Relaxed structures: Cs5Sr2As3

Biaxial strain was applied to Cs5Sr2As3 in the (100) plane. Positive strain is tensile. Indices refer to the conventional cell of the ordered crystal (I4/mmm). The atoms and the rest of the lattice relaxed, so that the only stress is the imposed one.

Cs5Sr2As3 (I4/mmm), relaxed in PBEsol (GPAW):
{"group": "I4/mmm", "cell": {"a": 5.576, "c": 25.876}, "sites": [["As", "2a", 0, 0, 0], ["As", "4e", 0, 0, 0.3081], ["Cs", "2b", 0, 0, 0.5], ["Cs", "8g", 0, 0.5, 0.099], ["Sr", "4d", 0, 0.5, 0.25]]}

Cs5Sr2As3 (I4/mmm), relaxed in WC (SIESTA):
{"group": "I4/mmm", "cell": {"a": 5.543, "c": 25.55}, "sites": [["As", "2a", 0, 0, 0], ["As", "4e", 0, 0, 0.3099], ["Cs", "2b", 0, 0, 0.5], ["Cs", "8g", 0, 0.5, 0.0979], ["Sr", "4d", 0, 0.5, 0.25]]}

Cs5Sr2As3 (I4/mmm), -0.75% biaxial strain in the (100) plane, relaxed in PBE (VASP):
{"group": "Immm", "cell": {"a": 5.661, "b": 5.738, "c": 26.47}, "sites": [["As", "2a", 0, 0, 0], ["As", "4i", 0, 0, 0.3065], ["Cs", "2c", 0, 0, 0.5], ["Cs", "4j", 0, 0.5, 0.1005], ["Cs", "4j", 0, 0.5, 0.4008], ["Sr", "4j", 0, 0.5, 0.2509]]}

Cs5Sr2As3 (I4/mmm), -0.75% biaxial strain in the (100) plane, relaxed in PBEsol (GPAW):
{"group": "Immm", "cell": {"a": 5.535, "b": 5.609, "c": 25.682}, "sites": [["As", "2a", 0, 0, 0], ["As", "4i", 0, 0, 0.3081], ["Cs", "2c", 0, 0, 0.5], ["Cs", "4j", 0, 0.5, 0.0993], ["Cs", "4j", 0, 0.5, 0.4015], ["Sr", "4j", 0, 0.5, 0.2509]]}

Cs5Sr2As3 (I4/mmm), -0.75% biaxial strain in the (100) plane, relaxed in WC (SIESTA):
{"group": "Immm", "cell": {"a": 5.501, "b": 5.585, "c": 25.359}, "sites": [["As", "2a", 0, 0, 0], ["As", "4i", 0, 0, 0.3099], ["Cs", "2c", 0, 0, 0.5], ["Cs", "4j", 0, 0.5, 0.0985], ["Cs", "4j", 0, 0.5, 0.4027], ["Sr", "4j", 0, 0.5, 0.2513]]}

Cs5Sr2As3 (I4/mmm), +0.75% biaxial strain in the (100) plane, relaxed in PBE (VASP):
{"group": "Immm", "cell": {"a": 5.668, "b": 5.746, "c": 26.87}, "sites": [["As", "2a", 0, 0, 0], ["As", "4i", 0, 0, 0.3062], ["Cs", "2c", 0, 0, 0.5], ["Cs", "4j", 0, 0.5, 0.1009], ["Cs", "4j", 0, 0.5, 0.4007], ["Sr", "4j", 0, 0.5, 0.2509]]}

Cs5Sr2As3 (I4/mmm), +0.75% biaxial strain in the (100) plane, relaxed in WC (SIESTA):
{"group": "Immm", "cell": {"a": 5.499, "b": 5.584, "c": 25.742}, "sites": [["As", "2a", 0, 0, 0], ["As", "4i", 0, 0, 0.3099], ["Cs", "2c", 0, 0, 0.5], ["Cs", "4j", 0, 0.5, 0.0988], ["Cs", "4j", 0, 0.5, 0.4028], ["Sr", "4j", 0, 0.5, 0.2514]]}

Cs5Sr2As3 (I4/mmm), +1.5% biaxial strain in the (100) plane, relaxed in PBE (VASP):
{"group": "Immm", "cell": {"a": 5.632, "b": 5.789, "c": 27.07}, "sites": [["As", "2a", 0, 0, 0], ["As", "4i", 0, 0, 0.306], ["Cs", "2c", 0, 0, 0.5], ["Cs", "4j", 0, 0.5, 0.102], ["Cs", "4j", 0, 0.5, 0.4014], ["Sr", "4j", 0, 0.5, 0.2518]]}

Cs5Sr2As3 (I4/mmm), +1.5% biaxial strain in the (100) plane, relaxed in WC (SIESTA):
{"group": "Immm", "cell": {"a": 5.454, "b": 5.626, "c": 25.934}, "sites": [["As", "2a", 0, 0, 0], ["As", "4i", 0, 0, 0.3097], ["Cs", "2c", 0, 0, 0.5], ["Cs", "4j", 0, 0.5, 0.0998], ["Cs", "4j", 0, 0.5, 0.4036], ["Sr", "4j", 0, 0.5, 0.2528]]}

Cs5Sr2As3 (I4/mmm), +1.5% biaxial strain in the (100) plane, other dimensions held, relaxed in PBE (VASP):
{"group": "Immm", "cell": {"a": 5.703, "b": 5.789, "c": 27.07}, "sites": [["As", "2a", 0, 0, 0], ["As", "4i", 0, 0, 0.3057], ["Cs", "2c", 0, 0, 0.5], ["Cs", "4j", 0, 0.5, 0.1014], ["Cs", "4j", 0, 0.5, 0.4006], ["Sr", "4j", 0, 0.5, 0.251]]}

Cs5Sr2As3 (I4/mmm), +1.5% biaxial strain in the (100) plane, other dimensions held, relaxed in WC (SIESTA):
{"group": "Immm", "cell": {"a": 5.543, "b": 5.626, "c": 25.934}, "sites": [["As", "2a", 0, 0, 0], ["As", "4i", 0, 0, 0.3095], ["Cs", "2c", 0, 0, 0.5], ["Cs", "4j", 0, 0.5, 0.0989], ["Cs", "4j", 0, 0.5, 0.4028], ["Sr", "4j", 0, 0.5, 0.2514]]}
